Relaxed surfaces of Cd2NiRh3 (R-3m)

Miller indices refer to the conventional cell with roughly a = 5.2 Å, c = 12.0 Å. A slab's termination, or an adsorbate's site, needn't be the most stable one. Unless it was free, the lattice is the bulk crystal's, which may come from another functional.

A (0001) slab with CO added as an adsorbate (CCd24Ni12ORh36), relaxed in r2SCAN with the first 42 atoms held:
74
Lattice="5.1941 8.9964 0 -5.1941 8.9964 0 0 0 26.2819" pbc="T T F"
Ni 0 8.864 6.038
Ni 0 17.861 6.038
Cd -2.597 10.499 6.609
Cd 2.597 10.499 6.609
Cd 0 6.074 6.696
Cd 0 15.07 6.696
Rh 0 1.596 7.696
Rh 0 10.592 7.696
Rh -1.321 3.809 7.926
Rh 1.321 3.809 7.926
Rh -2.597 6.049 7.873
Rh 2.597 6.049 7.873
Rh -1.321 12.806 7.926
Rh 1.321 12.806 7.926
Rh -3.888 8.317 7.986
Rh -1.306 8.317 7.986
Rh 1.306 8.317 7.986
Rh 3.888 8.317 7.986
Cd -2.597 10.531 9.438
Cd 2.597 10.531 9.438
Cd 0 6.038 9.507
Cd 0 15.034 9.507
Ni 0 3.065 9.837
Ni 0 12.062 9.837
Ni -2.597 7.438 9.906
Ni 2.597 7.438 9.906
Cd 0 0.041 10.416
Cd -2.597 4.532 10.413
Cd 2.597 4.532 10.413
Cd 0 9.037 10.416
Rh -3.893 11.248 11.831
Rh -1.301 11.248 11.831
Rh 1.301 11.248 11.831
Rh 3.893 11.248 11.831
Rh 0 4.498 11.891
Rh -2.597 8.996 11.891
Rh 2.597 8.996 11.891
Rh 0 13.495 11.891
Rh -3.893 6.745 11.951
Rh -1.301 6.745 11.951
Rh 1.301 6.745 11.951
Rh 3.893 6.745 11.951
Cd 0 8.985 13.326
Cd -2.601 4.506 13.371
Cd 2.6 4.505 13.371
Cd 0 17.977 13.399
Ni 0 5.89 13.932
Ni -2.651 10.577 13.858
Ni 2.651 10.577 13.857
Ni 0 14.94 13.96
Cd 0 2.98 14.278
Cd -2.622 7.495 14.347
Cd 2.621 7.495 14.347
Cd -0.001 12.001 14.281
Rh -1.3 9.742 15.735
Rh 1.299 9.743 15.734
Rh -0.001 7.503 15.849
Rh -2.61 12.014 15.829
Rh 2.61 12.014 15.827
Rh -1.311 5.236 15.894
Rh 1.311 5.237 15.895
Rh -3.884 9.757 15.879
Rh 3.882 9.756 15.881
Rh -1.315 14.235 15.909
Rh 1.314 14.236 15.912
Rh -0.001 16.456 16.032
Cd 0 2.99 17.094
Cd 0 11.893 17.096
Cd -2.523 7.575 17.171
Cd 2.521 7.575 17.172
Ni 0 0.09 17.771
Ni 0.001 9.08 17.799
C 0 9.254 19.517
O 0 9.372 20.661

A (0001) slab with CO added as an adsorbate (CCd24Ni12ORh36), relaxed in r2SCAN with the first 42 atoms held:
74
Lattice="5.1941 8.9964 0 -5.1941 8.9964 0 0 0 26.2819" pbc="T T F"
Ni 0 8.864 6.038
Ni 0 17.861 6.038
Cd -2.597 10.499 6.609
Cd 2.597 10.499 6.609
Cd 0 6.074 6.696
Cd 0 15.07 6.696
Rh 0 1.596 7.696
Rh 0 10.592 7.696
Rh -1.321 3.809 7.926
Rh 1.321 3.809 7.926
Rh -2.597 6.049 7.873
Rh 2.597 6.049 7.873
Rh -1.321 12.806 7.926
Rh 1.321 12.806 7.926
Rh -3.888 8.317 7.986
Rh -1.306 8.317 7.986
Rh 1.306 8.317 7.986
Rh 3.888 8.317 7.986
Cd -2.597 10.531 9.438
Cd 2.597 10.531 9.438
Cd 0 6.038 9.507
Cd 0 15.034 9.507
Ni 0 3.065 9.837
Ni 0 12.062 9.837
Ni -2.597 7.438 9.906
Ni 2.597 7.438 9.906
Cd 0 0.041 10.416
Cd -2.597 4.532 10.413
Cd 2.597 4.532 10.413
Cd 0 9.037 10.416
Rh -3.893 11.248 11.831
Rh -1.301 11.248 11.831
Rh 1.301 11.248 11.831
Rh 3.893 11.248 11.831
Rh 0 4.498 11.891
Rh -2.597 8.996 11.891
Rh 2.597 8.996 11.891
Rh 0 13.495 11.891
Rh -3.893 6.745 11.951
Rh -1.301 6.745 11.951
Rh 1.301 6.745 11.951
Rh 3.893 6.745 11.951
Cd 0 8.995 13.373
Cd -2.59 13.498 13.358
Cd 2.59 13.498 13.358
Cd 0 17.985 13.355
Ni -2.596 10.564 13.854
Ni 2.596 10.564 13.854
Ni 0 14.924 13.934
Ni 0 5.955 13.985
Cd 0 3.009 14.27
Cd -2.568 7.492 14.34
Cd 2.568 7.492 14.34
Cd 0 11.977 14.279
Rh -3.886 9.752 15.803
Rh -1.316 9.754 15.829
Rh 1.316 9.754 15.829
Rh 3.886 9.752 15.803
Rh -2.589 12.017 15.8
Rh 2.589 12.017 15.8
Rh -1.299 14.22 15.881
Rh 1.299 14.22 15.881
Rh 0 16.475 15.889
Rh -1.332 5.226 15.995
Rh 1.332 5.226 15.995
Rh 0 7.513 16.098
Cd 0 2.874 17.08
Cd 0 11.991 17.123
Cd -2.685 7.582 17.152
Cd 2.685 7.582 17.152
C 0 5.92 17.378
Ni 0 0.043 17.719
Ni 0 9.356 17.768
O 0 5.852 18.581
